Relaxed crystal structures

Fe6GeSi (P4/mmm), relaxed in OFR2:
{"group": "P4/mmm", "cell": {"a": 3.949, "c": 5.61}, "sites": [["Fe", "1a", 0, 0, 0], ["Fe", "1d", 0.5, 0.5, 0.5], ["Fe", "4i", 0, 0.5, 0.2447], ["Ge", "1b", 0, 0, 0.5], ["Si", "1c", 0.5, 0.5, 0]]}
